Relaxed structures: Fm-3m Al(111) on P63/mmc Ru(0001)

12 cells of Al(111) on 13 of Ru(0001), with [11-2] along [7-5-20]; the film is strained by −0.1% and −0.1% in the plane and +0.3% along its normal. The learned potential PET-MAD placed the film on the substrate, for up to three pairs of terminations. DFT then relaxed up to 6 Å on each side of the interface, with the rest of the substrate held and the rest of the film rigid, and the same atoms of each slab alone.

The interface (Al72Ru78), relaxed in r2SCAN+rVV10:
150
Lattice="-2.6992 9.3502 0 -6.7479 -7.0126 0 0 0 38.4" pbc="T T F"
Ru -6.747 -5.455 7.107
Ru -5.397 -3.118 7.107
Ru -6.747 -0.78 7.107
Ru -4.048 -0.78 7.107
Ru -1.349 -0.78 7.107
Ru -8.097 1.557 7.107
Ru -5.397 1.557 7.107
Ru -2.698 1.557 7.107
Ru -6.747 3.895 7.107
Ru -4.048 3.895 7.107
Ru -1.349 3.895 7.107
Ru -5.397 6.232 7.107
Ru -2.698 6.232 7.107
Ru -6.748 -3.896 9.159
Ru -4.049 -3.896 9.159
Ru -8.097 -1.558 9.159
Ru -5.398 -1.558 9.159
Ru -2.699 -1.558 9.159
Ru -6.748 0.78 9.159
Ru -4.049 0.78 9.159
Ru -1.349 0.78 9.159
Ru -8.097 3.117 9.159
Ru -5.398 3.117 9.159
Ru -2.699 3.117 9.159
Ru -4.049 5.455 9.159
Ru -2.699 7.792 9.159
Ru -6.749 -5.455 11.31
Ru -5.399 -3.118 11.31
Ru -6.749 -0.78 11.31
Ru -4.049 -0.78 11.31
Ru -1.35 -0.78 11.31
Ru -8.098 1.557 11.31
Ru -5.399 1.557 11.31
Ru -2.7 1.557 11.31
Ru -6.749 3.895 11.31
Ru -4.049 3.895 11.31
Ru -1.35 3.895 11.31
Ru -5.399 6.232 11.31
Ru -2.7 6.232 11.31
Ru -2.697 7.799 13.446
Ru -6.74 -3.886 13.455
Ru -4.048 -3.884 13.455
Ru -8.099 -1.558 13.455
Ru -5.397 -1.552 13.457
Ru -2.7 -1.54 13.455
Ru -6.741 0.779 13.457
Ru -4.042 0.79 13.464
Ru -1.341 0.795 13.454
Ru -8.083 3.123 13.454
Ru -5.394 3.121 13.464
Ru -2.696 3.128 13.463
Ru -4.054 5.464 13.456
Ru -6.709 -5.452 15.555
Ru -5.393 -3.117 15.572
Ru -6.755 -0.811 15.56
Ru -4.065 -0.774 15.572
Ru -1.343 -0.769 15.557
Ru -8.085 1.541 15.558
Ru -5.391 1.546 15.578
Ru -2.689 1.565 15.578
Ru -6.73 3.904 15.573
Ru -4.056 3.893 15.577
Ru -1.338 3.876 15.575
Ru -2.709 6.219 15.562
Ru -5.415 6.254 15.56
Ru -2.693 -1.47 17.648
Ru -6.754 0.718 17.641
Ru -1.283 0.8 17.628
Ru -8.018 3.059 17.646
Ru -4.098 5.479 17.639
Ru -2.704 7.781 17.598
Ru -6.707 -3.927 17.706
Ru -4.024 -3.871 17.699
Ru -8.159 -1.6 17.658
Ru -5.425 -1.56 17.715
Ru -4.012 0.797 17.692
Ru -5.388 3.079 17.695
Ru -2.713 3.128 17.683
Al -6.279 -5.765 19.806
Al -5.341 -3.105 19.774
Al -2.513 -2.546 19.807
Al -7.196 -0.927 19.794
Al -4.624 -0.398 19.814
Al -2.108 0.236 19.831
Al -6.737 1.809 19.815
Al -3.99 2.358 19.784
Al -1.324 3.175 19.802
Al -5.995 4.306 19.807
Al -3.078 5.094 19.809
Al -2.599 7.858 20.027
Al -6.461 -4.254 22.123
Al -3.757 -3.473 22.115
Al -5.78 -1.525 22.116
Al -3.101 -0.77 22.141
Al -5.118 1.207 22.112
Al -2.415 1.957 22.111
Al -7.147 3.174 22.134
Al -4.415 3.927 22.114
Al -1.704 4.698 22.131
Al -0.406 0.042 22.174
Al -7.783 0.433 22.171
Al -3.752 6.642 22.163
Al -4.851 -4.657 24.467
Al -6.875 -2.709 24.467
Al -4.176 -1.93 24.467
Al -1.477 -1.151 24.467
Al -6.2 0.018 24.467
Al -3.501 0.797 24.467
Al -0.802 1.576 24.467
Al -8.225 1.966 24.467
Al -5.525 2.745 24.467
Al -2.826 3.524 24.467
Al -4.85 5.472 24.467
Al -2.151 6.251 24.467
Al -5.975 -5.826 26.769
Al -5.3 -3.099 26.769
Al -2.601 -2.32 26.769
Al -7.325 -1.151 26.769
Al -4.626 -0.372 26.769
Al -1.926 0.407 26.769
Al -6.65 1.576 26.769
Al -3.951 2.355 26.769
Al -1.252 3.134 26.769
Al -5.975 4.303 26.769
Al -3.276 5.082 26.769
Al -2.601 7.809 26.769
Al -6.421 -4.272 29.068
Al -3.722 -3.493 29.068
Al -5.746 -1.545 29.068
Al -3.047 -0.766 29.068
Al -0.348 0.013 29.068
Al -7.771 0.403 29.068
Al -5.072 1.182 29.068
Al -2.373 1.961 29.068
Al -7.096 3.13 29.068
Al -4.397 3.909 29.068
Al -1.698 4.688 29.068
Al -3.722 6.636 29.068
Al -4.849 -4.668 31.389
Al -6.873 -2.72 31.389
Al -4.174 -1.941 31.389
Al -1.475 -1.162 31.389
Al -6.198 0.007 31.389
Al -3.499 0.786 31.389
Al -0.8 1.565 31.389
Al -8.223 1.955 31.389
Al -5.524 2.734 31.389
Al -2.824 3.513 31.389
Al -4.849 5.461 31.389
Al -2.15 6.24 31.389

The strained slab of Fm-3m Al(111) alone (Al72), relaxed in r2SCAN+rVV10:
72
Lattice="-2.6992 9.3502 0 -6.7479 -7.0126 0 0 0 25.6" pbc="T T F"
Al -6.006 -5.805 6.965
Al -5.331 -3.078 6.965
Al -2.632 -2.299 6.965
Al -7.355 -1.13 6.965
Al -4.656 -0.351 6.965
Al -1.957 0.428 6.965
Al -6.68 1.597 6.965
Al -3.981 2.376 6.965
Al -1.282 3.155 6.965
Al -6.006 4.324 6.965
Al -3.306 5.103 6.965
Al -2.632 7.83 6.965
Al -6.443 -4.25 9.311
Al -3.743 -3.47 9.311
Al -5.768 -1.522 9.311
Al -3.069 -0.743 9.311
Al -0.369 0.036 9.311
Al -7.792 0.426 9.311
Al -5.093 1.205 9.311
Al -2.394 1.984 9.311
Al -7.117 3.153 9.311
Al -4.418 3.932 9.311
Al -1.719 4.711 9.311
Al -3.743 6.659 9.311
Al -4.877 -4.637 11.649
Al -6.901 -2.689 11.649
Al -4.202 -1.91 11.649
Al -1.503 -1.131 11.649
Al -6.226 0.038 11.649
Al -3.527 0.817 11.649
Al -0.828 1.597 11.649
Al -8.251 1.986 11.649
Al -5.552 2.765 11.649
Al -2.853 3.545 11.649
Al -4.877 5.493 11.649
Al -2.178 6.272 11.649
Al -6.002 -5.806 13.952
Al -5.327 -3.078 13.952
Al -2.628 -2.299 13.952
Al -7.351 -1.131 13.952
Al -4.652 -0.351 13.952
Al -1.953 0.428 13.952
Al -6.676 1.597 13.952
Al -3.977 2.376 13.952
Al -1.278 3.155 13.952
Al -6.002 4.324 13.952
Al -3.302 5.103 13.952
Al -2.628 7.83 13.952
Al -6.448 -4.252 16.25
Al -3.748 -3.473 16.25
Al -5.773 -1.525 16.25
Al -3.074 -0.745 16.25
Al -0.375 0.034 16.25
Al -7.797 0.423 16.25
Al -5.098 1.203 16.25
Al -2.399 1.982 16.25
Al -7.122 3.15 16.25
Al -4.423 3.93 16.25
Al -1.724 4.709 16.25
Al -3.748 6.657 16.25
Al -4.875 -4.648 18.571
Al -6.899 -2.7 18.571
Al -4.2 -1.921 18.571
Al -1.501 -1.141 18.571
Al -6.225 0.027 18.571
Al -3.526 0.807 18.571
Al -0.826 1.586 18.571
Al -8.249 1.975 18.571
Al -5.55 2.755 18.571
Al -2.851 3.534 18.571
Al -4.875 5.482 18.571
Al -2.176 6.261 18.571
